Relaxed structures from a DFT study of these cases:
- an N dangling bond (backed by two Si) with added H near the interface of SiO2 on Si3N4 (model 2)
- an N dangling bond (backed by two Si) near the interface of SiO2 on Si3N4 (model 2)

They can include metastable forms and reference structures, such as a clean host or a free molecule. Learned potentials proposed many of the starting structures, and made any amorphous part.

A periodic cell (H16N81O72Si94, net moment 1 μB), relaxed in HSE06:
263
Lattice="11.3 0 0 0 11.3 0 -0.2279 0.9257 25.4412" pbc="T T T"
Si 1.517 0.665 0.146
O 9.854 2.145 0.097
O 3.106 3.391 0.129
O 10.49 9.266 0.117
H 6.28 5.058 0.41
H 7.227 8.883 0.501
H 2.424 9.167 0.682
N 7.206 5.198 0.793
O 10.681 6.549 0.828
Si 8.71 1.296 0.903
N 2.09 5.814 0.872
O 2.914 0.936 0.968
N 0.329 0.159 1.244
H 2.599 6.635 1.18
N 6.88 8.226 1.18
N 7.339 2.352 1.35
Si 0.229 9.709 1.294
Si 3.098 2.474 1.473
N 9.571 4.241 1.544
N 1.829 9.096 1.498
Si 7.352 6.631 1.706
Si 7.875 3.954 1.801
H 5.664 0.441 1.905
N 1.576 2.994 2.216
Si 1.727 4.804 2.216
Si 10.198 5.736 2.169
Si 6.009 1.788 2.399
N 9.218 0.849 2.506
N 4.492 2.732 2.482
Si 5.866 8.313 2.56
N 5.948 6.594 2.729
Si 10.803 0.195 2.771
N 8.759 6.517 2.766
N 10.799 9.774 2.827
N 4.303 8.86 2.916
N 0.362 5.534 3.043
Si 2.674 9.301 3.006
H 2.764 0.363 3.238
H 10.123 9.138 3.214
N 7.532 4.236 3.501
N 2.745 4.879 3.588
N 2.839 10.845 3.815
Si 1.117 2.443 3.89
Si 3.805 3.538 3.928
Si 8.458 1.233 4.006
N 6.793 1.738 3.969
N 0.278 0.939 4.111
N 6.454 8.911 4.103
Si 8.176 5.66 4.177
N 1.948 8.295 4.198
H 1 8.626 4.361
Si 1.21 5.065 4.493
N 2.678 2.405 4.586
Si 4.787 8.771 4.608
Si 6.718 3.335 4.723
N 0.348 3.621 4.908
N 9.182 2.434 5.063
N 5.06 3.752 5.068
N 9.574 5.453 5.21
N 7.02 6.416 5.214
N 4.23 7.205 5.214
N 8.843 11.26 5.184
Si 7.31 8.119 5.34
Si 2.574 7.416 5.508
N 8.992 8.235 5.53
Si 3.347 11.135 5.453
Si 10.076 3.828 5.622
Si 0.417 0.267 5.774
N 1.736 5.915 5.81
N 4.25 9.776 5.859
N 11.195 9.9 5.927
Si 9.453 9.841 5.957
Si 5.528 6.688 6.136
N 4.276 1.101 6.21
Si 2.847 2.028 6.234
N 1.973 0.502 6.332
Si 9.209 1.254 6.298
N 7.357 3.794 6.275
Si 9.559 6.777 6.385
N 6.24 8.213 6.705
Si 4.869 3.848 6.818
N 10.767 1.15 6.925
N 2.049 8.027 7.067
Si 0.507 8.803 7.145
N 3.193 3.469 7.157
N 11.002 7.211 7.169
Si 5.322 9.569 7.226
N 5.465 5.45 7.301
Si 1.252 6.457 7.331
N 10.167 3.799 7.426
Si 7.206 5.167 7.368
N 8.792 10.034 7.526
N 6.134 11.052 7.502
Si 5.031 1.059 7.724
N 8.204 1.434 7.651
Si 7.301 2.844 7.741
N 8.576 6.167 7.656
N 5.631 2.64 7.829
Si 10.836 2.363 8.137
Si 7.693 11.159 8.136
H 9.125 9.377 8.219
N 1.131 2.641 8.629
Si 2.366 3.792 8.606
Si 9.273 4.828 8.575
N 0.104 9.517 8.612
H 11.173 10.499 8.582
N 1.817 5.475 8.667
N 4.625 9.354 8.738
N 7.706 4.136 8.757
H 4.15 8.467 8.943
N 4.267 0.793 9.288
H 7.71 10.999 9.561
N 10.373 1.903 9.83
N 10.091 5.241 10.021
Si 4.503 10.517 9.957
N 3.219 3.418 10.132
Si 2.208 6.4 10.058
N 3.695 7.268 10.056
Si 0.732 2.162 10.24
Si 0.023 8.821 10.159
H 4.572 6.829 10.296
N 1.361 7.83 10.412
Si 3.572 1.763 10.518
N 9.759 8.112 10.602
H 7.07 8.415 10.595
N 1.952 1.144 10.8
N 3.084 10.066 10.932
Si 9.641 6.506 11.066
Si 2.893 8.396 11.106
N 7.859 1.564 11.24
N 0.232 10.172 11.156
N 5.761 10.71 11.155
N 0.72 3.519 11.252
Si 9.515 1.982 11.376
H 7.253 2.363 11.38
Si 8.274 8.657 11.385
N 8.607 10.329 11.442
Si 2.301 3.974 11.513
Si 10.709 4.503 11.51
N 2.258 5.62 11.586
O 8.063 6.316 11.61
Si 1.718 10.955 11.551
Si 7.292 11.347 11.74
Si 10.149 10.629 12.018
N 4.419 1.605 12.103
N 9.532 3.496 12.19
N 10.726 6.034 12.343
N 10.452 0.976 12.418
O 4.65 5.373 12.415
Si 5.107 11.365 12.592
N 3.245 7.87 12.691
Si 3.27 6.189 12.835
O 7.053 3.942 12.938
O 2.692 3.391 12.957
N 8.178 8.249 13.101
Si 7.817 6.577 13.259
N 1.564 11.21 13.295
Si 5.745 4.759 13.426
H 3.6 8.517 13.375
N 6.638 11.395 13.384
Si 3.935 2.54 13.492
Si 8.585 3.898 13.538
O 4.074 10.513 13.477
N 10.309 10.142 13.659
Si -0.045 11.57 13.814
O 6.383 6.184 13.942
N 8.882 5.497 14.118
Si 10.414 6.282 14.057
O 4.961 3.578 14.229
Si 9.185 9.049 14.268
Si 2.908 11.282 14.309
O 2.895 5.769 14.356
O 3.463 1.484 14.611
O 8.766 2.812 14.733
O 10.094 7.753 14.724
O 0.328 5.701 14.944
Si 6.935 11.002 15.036
O 8.176 9.927 15.238
O 0.067 0.89 15.273
Si 1.824 5.567 15.546
O 5.619 10.323 15.715
O 2.893 10.547 15.739
O 7.158 1.093 15.876
Si 8.283 2.218 16.17
O 1.885 4.075 16.173
Si 4.259 10.153 16.555
O 2.184 6.67 16.675
Si 10.97 0.877 16.845
O 9.432 1.355 16.936
O 4.048 8.607 16.938
O 7.822 3.516 17.058
O 3.044 2.048 17.352
Si 1.789 3.048 17.412
O 8.999 5.972 17.423
O 0.484 2.106 17.475
O 10.657 8.092 17.547
O 0.047 10.716 17.484
Si 2.956 7.675 17.68
O 4.333 11.082 17.869
Si 7.891 4.881 17.951
O 6.4 5.551 18.072
Si 0.24 9.275 18.248
Si 10.09 6.779 18.326
O 1.789 8.682 18.314
Si 3.763 1.151 18.474
O 3.938 6.772 18.651
O 1.775 3.881 18.787
O 0.073 5.883 18.776
O 4.963 2.06 19.056
Si 5.249 5.943 19.176
O 8.475 4.552 19.419
O 2.724 0.816 19.688
Si 0.823 4.786 19.715
O 9.386 7.317 19.691
O 10.858 9.478 19.73
O 4.687 4.566 19.823
O 8.767 2.115 20.118
Si 4.947 3.066 20.322
O 10.916 3.867 20.333
Si 9.313 3.641 20.444
O 6 6.739 20.382
Si 9.873 8.532 20.639
O 1.871 5.439 20.766
O 6.433 11.762 20.795
Si 7.473 1.692 21.002
O 6.42 2.95 21.002
Si 2.939 1.149 21.262
O 3.732 2.588 21.316
O 8.536 9.201 21.273
O 8.886 4.014 21.948
O 10.781 7.971 21.855
O 3.976 11.353 21.879
Si 5.901 6.511 21.992
O 1.521 1.104 22.051
Si 2.653 6.04 22.074
Si 5.563 11.331 22.132
O 4.277 6.26 22.208
O 2.1 7.553 22.171
O 8.158 1.326 22.432
O 6.1 9.865 22.412
Si 7.519 9.115 22.549
O 6.624 5.21 22.589
O 1.114 9.927 22.574
O 6.87 7.63 22.712
Si 0.815 8.357 22.68
Si 0.786 11.402 23.121
Si 7.906 4.438 23.166
O 2.138 5.059 23.251
O 10.474 11.536 23.373
O 5.875 0.944 23.459
Si 7.335 1.584 23.804
O 8.363 9.822 23.775
O 7.234 3.178 23.943
O 8.873 5.196 24.215
O 0.588 7.981 24.218
Si 9.349 10.964 24.451
O 1.04 2.84 24.563
Si 1.56 4.385 24.593
O 1.5 11.625 24.569
N 0.144 5.266 25.074
N 8.243 12.211 25.12
Si 9.853 4.674 25.421
Si 0.429 6.944 25.415

A periodic cell (H16N81O72Si94, charge -1), relaxed in HSE06:
263
Lattice="11.3 0 0 0 11.3 0 -0.2279 0.9257 25.4412" pbc="T T T"
Si 0.602 6.029 0.027
O 9.836 2.136 0.091
O 10.521 9.277 0.113
Si 1.516 0.728 0.166
O 3.089 3.458 0.174
H 6.192 4.998 0.331
H 7.152 9.032 0.518
N 7.145 5.157 0.639
H 2.458 9.233 0.65
O 10.571 6.539 0.805
Si 8.704 1.286 0.918
O 2.866 1.032 1.025
N 1.984 5.874 0.967
H 2.627 6.638 1.114
N 6.781 8.287 1.083
N 0.315 0.19 1.232
N 7.314 2.309 1.325
Si 0.261 9.742 1.29
Si 7.295 6.671 1.438
N 9.499 4.224 1.526
N 1.871 9.157 1.469
Si 3.069 2.578 1.551
Si 7.799 3.937 1.727
H 5.682 0.385 1.914
Si 10.079 5.737 2.156
N 1.553 3.124 2.299
Si 5.982 1.748 2.402
Si 1.8 4.957 2.434
N 9.212 0.821 2.516
N 4.508 2.69 2.511
Si 5.903 8.263 2.579
N 8.608 6.505 2.65
N 6.09 6.582 2.677
Si 10.821 0.216 2.776
N 10.836 9.789 2.824
N 4.335 8.802 2.933
Si 2.718 9.299 2.981
N 0.252 5.606 3.066
H 10.16 9.149 3.204
H 2.695 0.366 3.254
N 7.349 4.222 3.407
N 3.11 5.053 3.414
Si 7.28 5.894 3.676
N 2.893 10.843 3.795
Si 1.104 2.531 3.916
Si 3.843 3.656 3.911
Si 8.432 1.159 4.018
N 6.791 1.69 3.965
N 0.311 0.952 4.104
N 1.955 8.28 4.131
N 6.471 8.862 4.149
H 1.016 8.628 4.305
N 2.667 2.533 4.602
Si 4.789 8.73 4.623
Si 6.738 3.292 4.717
Si 0.296 5.247 4.719
N 0.167 3.557 4.904
N 9.112 2.352 5.086
N 5.102 3.732 5.107
N 4.217 7.173 5.24
N 8.834 11.188 5.2
N 7.005 6.364 5.306
N 9.994 5.473 5.387
Si 2.521 7.292 5.383
Si 7.323 8.082 5.401
Si 3.371 11.13 5.436
N 9.005 8.202 5.576
Si 0.437 0.266 5.747
Si 9.94 3.744 5.717
N 1.542 5.888 5.699
N 4.27 9.772 5.852
N 11.227 9.887 5.924
Si 9.484 9.801 5.982
N 4.296 1.099 6.19
Si 2.872 2.047 6.194
Si 5.486 6.69 6.203
N 1.995 0.516 6.299
Si 9.196 1.179 6.315
N 7.466 3.781 6.251
Si 9.626 6.782 6.44
Si 4.87 3.84 6.831
N 6.238 8.197 6.758
N 10.768 1.106 6.926
N 2.087 7.972 6.979
Si 0.581 8.813 7.146
N 3.211 3.45 7.18
Si 5.317 9.567 7.224
Si 7.231 5.169 7.302
N 5.478 5.424 7.333
Si 1.243 6.451 7.287
N 11.015 7.279 7.297
N 10.106 3.699 7.503
N 6.145 11.037 7.508
N 8.83 10.019 7.561
Si 5.052 1.059 7.699
N 8.214 1.401 7.685
Si 7.336 2.838 7.736
N 8.606 6.134 7.651
N 5.669 2.63 7.803
Si 10.827 2.295 8.161
Si 7.7 11.128 8.154
H 9.166 9.37 8.26
N 1.123 2.626 8.643
Si 2.357 3.779 8.598
Si 9.255 4.793 8.597
N 1.824 5.467 8.639
N 0.242 9.577 8.616
H 0.021 10.56 8.58
N 4.603 9.365 8.733
N 7.682 4.14 8.755
H 4.124 8.481 8.928
N 4.286 0.801 9.283
H 7.691 10.943 9.578
N 10.397 1.838 9.866
N 10.096 5.222 10.03
Si 2.217 6.392 10.029
N 3.705 7.259 10.042
Si 4.509 10.524 9.95
N 3.218 3.414 10.133
Si 0.061 8.837 10.133
Si 0.749 2.148 10.252
H 4.592 6.824 10.252
N 1.377 7.822 10.408
Si 3.587 1.764 10.512
N 9.789 8.116 10.579
H 7.094 8.42 10.59
N 1.974 1.138 10.817
N 3.101 10.061 10.94
Si 9.672 6.509 11.051
Si 2.908 8.387 11.093
N 7.878 1.55 11.248
N 0.252 10.162 11.174
N 5.772 10.705 11.155
N 0.724 3.503 11.271
Si 9.535 1.957 11.393
H 7.269 2.351 11.358
Si 8.303 8.649 11.375
Si 2.306 3.968 11.509
Si 10.714 4.492 11.513
N 8.63 10.321 11.459
N 2.264 5.615 11.569
O 8.088 6.327 11.596
Si 1.738 10.947 11.56
Si 7.307 11.334 11.736
Si 10.171 10.615 12.036
N 4.437 1.607 12.104
N 9.543 3.48 12.197
N 10.738 6.029 12.344
O 4.655 5.368 12.409
N 10.457 0.961 12.456
Si 5.121 11.365 12.59
N 3.255 7.862 12.682
Si 3.271 6.183 12.82
O 7.061 3.94 12.929
O 2.708 3.395 12.957
N 8.204 8.242 13.097
Si 7.836 6.573 13.245
N 1.581 11.205 13.308
Si 5.755 4.761 13.416
H 3.618 8.509 13.363
N 6.652 11.386 13.385
Si 3.95 2.542 13.488
Si 8.591 3.889 13.533
O 4.093 10.514 13.484
N 10.339 10.12 13.678
Si -0.027 11.556 13.832
O 6.397 6.187 13.923
N 8.889 5.488 14.112
Si 10.422 6.272 14.054
O 4.975 3.582 14.229
O 2.896 5.766 14.345
Si 9.202 9.037 14.272
Si 2.927 11.285 14.313
O 3.481 1.488 14.613
O 8.767 2.808 14.735
O 10.1 7.736 14.739
O 0.333 5.687 14.947
Si 6.949 10.994 15.034
O 8.188 9.917 15.239
O 0.088 0.883 15.289
Si 1.832 5.565 15.541
O 5.636 10.315 15.721
O 2.911 10.551 15.745
O 7.171 1.084 15.881
Si 8.291 2.215 16.172
O 1.898 4.08 16.185
Si 4.275 10.153 16.558
O 2.193 6.676 16.664
Si 10.982 0.879 16.856
O 9.443 1.355 16.939
O 4.06 8.607 16.942
O 7.831 3.515 17.058
O 3.046 2.044 17.353
Si 1.798 3.052 17.424
O 9.012 5.974 17.432
O 0.489 2.114 17.487
O 0.059 10.719 17.498
O 10.669 8.091 17.557
Si 2.965 7.673 17.678
O 4.348 11.084 17.872
Si 7.903 4.879 17.954
O 6.412 5.551 18.076
Si 10.107 6.775 18.338
O 1.801 8.68 18.314
Si 0.251 9.275 18.258
Si 3.772 1.151 18.475
O 3.945 6.763 18.642
O 1.793 3.883 18.802
O 0.092 5.877 18.779
O 4.971 2.066 19.048
Si 5.258 5.942 19.18
O 8.49 4.543 19.416
O 2.734 0.814 19.687
Si 0.839 4.787 19.734
O 9.413 7.31 19.707
O 10.872 9.478 19.738
O 4.699 4.564 19.825
O 8.779 2.103 20.113
Si 4.959 3.064 20.321
O 10.927 3.862 20.334
Si 9.324 3.629 20.445
O 6 6.749 20.38
Si 9.89 8.533 20.654
O 1.877 5.445 20.787
O 6.438 11.76 20.787
Si 7.485 1.685 21.003
O 6.434 2.946 20.99
Si 2.949 1.143 21.265
O 3.747 2.581 21.313
O 8.54 9.198 21.263
O 8.883 3.998 21.94
O 10.79 7.995 21.879
O 3.987 11.343 21.87
O 1.531 1.102 22.045
Si 5.905 6.515 21.994
Si 2.65 6.055 22.107
Si 5.574 11.324 22.129
O 4.28 6.278 22.211
O 2.098 7.57 22.189
O 8.163 1.313 22.43
O 6.116 9.859 22.403
O 6.626 5.203 22.561
Si 7.536 9.113 22.552
O 1.133 9.938 22.622
O 6.884 7.627 22.712
Si 0.818 8.369 22.729
Si 0.802 11.423 23.146
Si 7.902 4.43 23.159
O 2.142 5.091 23.286
O 10.486 11.55 23.375
O 5.881 0.934 23.453
Si 7.342 1.574 23.808
O 8.391 9.816 23.766
O 7.221 3.168 23.918
O 8.871 5.184 24.192
O 0.577 7.983 24.253
Si 9.368 10.967 24.457
O 1.037 2.89 24.573
Si 1.547 4.441 24.648
O 1.521 11.689 24.578
N 0.104 5.29 25.065
N 8.247 12.197 25.118
Si 9.837 4.67 25.422

A periodic cell (H16N81O72Si94, charge +1), relaxed in HSE06:
263
Lattice="11.3 0 0 0 11.3 0 -0.2279 0.9257 25.4412" pbc="T T T"
Si 1.516 0.644 0.131
O 9.86 2.137 0.085
O 3.107 3.366 0.117
O 10.47 9.251 0.124
H 6.267 5.09 0.413
H 6.811 8.578 0.381
H 2.411 9.155 0.678
O 10.724 6.54 0.773
Si 8.714 1.285 0.883
N 7.111 5.224 0.949
N 2.115 5.788 0.852
O 2.908 0.913 0.971
H 2.625 6.613 1.144
N 0.324 0.154 1.236
N 7.345 2.353 1.346
N 6.744 8.117 1.272
Si 0.215 9.705 1.284
Si 3.091 2.455 1.459
N 9.574 4.245 1.507
N 1.817 9.092 1.495
Si 7.89 3.941 1.802
H 5.678 0.436 1.912
Si 7.352 6.62 1.856
Si 10.247 5.728 2.1
N 1.581 2.99 2.215
Si 1.745 4.795 2.202
Si 6.013 1.79 2.392
N 9.22 0.856 2.501
N 4.484 2.715 2.474
N 8.859 6.531 2.74
Si 5.877 8.381 2.692
Si 10.804 0.196 2.76
N 10.801 9.776 2.83
N 4.261 8.778 2.922
N 0.377 5.527 3.019
Si 2.648 9.294 2.999
H 3.029 0.325 3.223
H 10.118 9.141 3.205
N 6.276 6.756 3.253
N 7.603 4.242 3.519
N 2.754 4.879 3.586
N 2.901 10.831 3.831
Si 1.111 2.442 3.882
Si 3.801 3.523 3.914
Si 8.459 1.24 3.996
N 6.799 1.76 3.964
N 0.272 0.939 4.111
Si 8.29 5.671 4.12
N 1.898 8.343 4.216
N 6.371 9.209 4.152
H 0.958 8.698 4.377
Si 1.21 5.067 4.476
N 2.667 2.411 4.592
N 6.827 6.633 4.623
Si 4.694 8.871 4.634
Si 6.752 3.349 4.727
N 0.326 3.634 4.896
N 5.077 3.764 5.034
N 9.155 2.449 5.078
N 4.175 7.255 5.192
Si 7.266 8.284 5.25
N 8.83 11.268 5.183
N 9.536 5.481 5.267
Si 2.515 7.443 5.51
N 8.94 8.246 5.515
Si 3.325 11.138 5.497
Si 10.067 3.828 5.64
Si 0.397 0.28 5.774
N 1.69 5.938 5.799
N 11.178 9.905 5.934
N 4.183 9.766 5.963
Si 9.442 9.857 5.962
Si 5.474 6.72 6.056
N 4.261 1.111 6.215
Si 2.829 2.039 6.24
N 1.949 0.513 6.343
Si 9.19 1.257 6.303
N 7.34 3.841 6.299
Si 9.524 6.815 6.423
N 6.257 8.171 6.645
Si 4.868 3.835 6.773
N 10.751 1.167 6.921
N 3.194 3.492 7.139
N 2.015 8.032 7.077
N 5.473 5.484 7.212
N 10.965 7.229 7.198
Si 0.484 8.818 7.167
Si 1.224 6.46 7.339
Si 5.339 9.541 7.26
N 10.146 3.811 7.437
Si 7.158 5.15 7.479
N 8.786 10.039 7.531
N 6.139 11.04 7.47
Si 5.03 1.049 7.723
N 8.19 1.439 7.656
Si 7.293 2.843 7.745
N 8.506 6.187 7.656
N 5.623 2.644 7.811
Si 10.831 2.369 8.146
Si 7.684 11.16 8.144
H 9.243 9.49 8.248
N 1.135 2.64 8.61
Si 2.367 3.795 8.602
Si 9.262 4.837 8.589
N 0.069 9.529 8.626
H -0.043 10.532 8.633
N 1.808 5.477 8.66
N 7.689 4.127 8.798
N 4.733 9.306 8.797
H 4.261 8.415 9.023
N 4.29 0.774 9.286
H 7.692 11.007 9.568
N 10.377 1.906 9.825
N 10.082 5.255 10.016
Si 4.539 10.504 9.982
N 3.227 3.413 10.117
Si 2.206 6.397 10.059
N 3.703 7.252 10.057
Si 0.741 2.158 10.232
Si 0.021 8.819 10.176
H 4.554 6.795 10.354
N 1.366 7.831 10.399
Si 3.585 1.756 10.516
N 9.762 8.115 10.608
H 7.078 8.423 10.598
N 1.963 1.137 10.783
N 3.097 10.059 10.921
Si 9.639 6.513 11.081
Si 2.897 8.392 11.105
N 7.869 1.569 11.246
N 0.727 3.527 11.226
N 0.247 10.171 11.161
N 5.783 10.714 11.174
Si 9.526 1.984 11.384
H 7.269 2.368 11.417
Si 8.278 8.668 11.394
N 8.621 10.339 11.439
Si 2.309 3.971 11.505
Si 10.716 4.508 11.511
N 2.262 5.617 11.582
O 8.063 6.322 11.613
Si 1.734 10.954 11.554
Si 7.309 11.355 11.764
Si 10.163 10.634 12.023
N 4.428 1.606 12.097
N 9.541 3.501 12.19
N 10.733 6.035 12.341
N 10.476 0.981 12.412
O 4.653 5.374 12.407
Si 5.122 11.372 12.607
N 3.245 7.866 12.688
Si 3.272 6.185 12.838
O 2.692 3.38 12.944
O 7.06 3.948 12.931
N 8.185 8.256 13.106
Si 7.819 6.584 13.267
N 1.579 11.213 13.292
Si 5.75 4.763 13.422
H 3.597 8.514 13.374
N 6.651 11.405 13.399
Si 3.941 2.541 13.49
Si 8.589 3.902 13.542
O 4.083 10.511 13.472
N 10.316 10.151 13.661
Si -0.029 11.574 13.818
O 6.383 6.188 13.939
N 8.887 5.502 14.116
Si 10.422 6.283 14.062
O 4.964 3.581 14.22
Si 9.195 9.055 14.276
Si 2.92 11.279 14.314
O 2.898 5.759 14.352
O 3.478 1.482 14.606
O 8.767 2.809 14.728
O 10.107 7.757 14.721
O 0.335 5.694 14.94
Si 6.943 11.003 15.055
O 8.186 9.929 15.245
O 0.086 0.892 15.274
Si 1.829 5.557 15.549
O 5.624 10.319 15.718
O 2.903 10.543 15.739
O 7.161 1.095 15.888
Si 8.291 2.217 16.173
O 1.89 4.062 16.163
Si 4.265 10.144 16.562
O 2.189 6.661 16.672
Si 10.98 0.871 16.847
O 9.442 1.35 16.927
O 4.051 8.597 16.935
O 7.831 3.513 17.057
O 3.053 2.037 17.345
Si 1.797 3.037 17.407
O 9.002 5.966 17.421
O 0.492 2.097 17.479
O 10.66 8.085 17.544
O 0.052 10.707 17.478
Si 2.959 7.667 17.68
O 4.336 11.073 17.876
Si 7.894 4.877 17.952
O 6.401 5.543 18.066
Si 0.243 9.267 18.245
Si 10.093 6.772 18.323
O 1.792 8.673 18.311
Si 3.765 1.144 18.475
O 3.939 6.762 18.651
O 1.784 3.875 18.777
O 0.075 5.873 18.771
O 4.963 2.053 19.06
Si 5.253 5.936 19.17
O 8.472 4.546 19.422
O 2.72 0.816 19.686
Si 0.824 4.772 19.704
O 9.388 7.308 19.689
O 10.861 9.47 19.728
O 4.697 4.561 19.829
O 8.768 2.104 20.115
Si 4.949 3.06 20.324
O 10.918 3.853 20.325
Si 9.316 3.63 20.438
O 6.007 6.738 20.373
Si 9.874 8.525 20.633
O 1.874 5.416 20.758
O 6.434 11.745 20.791
Si 7.474 1.677 20.995
O 6.421 2.935 21.009
Si 2.936 1.146 21.26
O 3.732 2.584 21.319
O 8.537 9.194 21.271
O 8.897 4.003 21.95
O 10.78 7.966 21.855
O 3.97 11.346 21.876
Si 2.662 6.032 22.049
Si 5.903 6.503 21.978
O 1.519 1.104 22.056
O 2.111 7.549 22.119
Si 5.558 11.318 22.123
O 4.282 6.255 22.201
O 8.159 1.312 22.428
O 6.091 9.849 22.41
Si 7.514 9.103 22.538
O 1.121 9.924 22.548
O 6.618 5.197 22.578
Si 0.833 8.351 22.643
O 6.869 7.617 22.714
Si 7.897 4.422 23.148
Si 0.781 11.389 23.108
O 2.152 5.061 23.242
O 10.469 11.511 23.376
O 5.872 0.925 23.457
Si 7.33 1.571 23.794
O 8.343 9.806 23.78
O 7.231 3.166 23.941
O 8.836 5.194 24.221
O 0.651 7.969 24.189
Si 9.334 10.946 24.447
O 1.049 2.818 24.549
Si 1.57 4.363 24.563
O 1.49 11.598 24.567
N 0.152 5.246 25.042
N 8.239 12.205 25.116
Si 9.855 4.663 25.387
Si 0.468 6.921 25.365
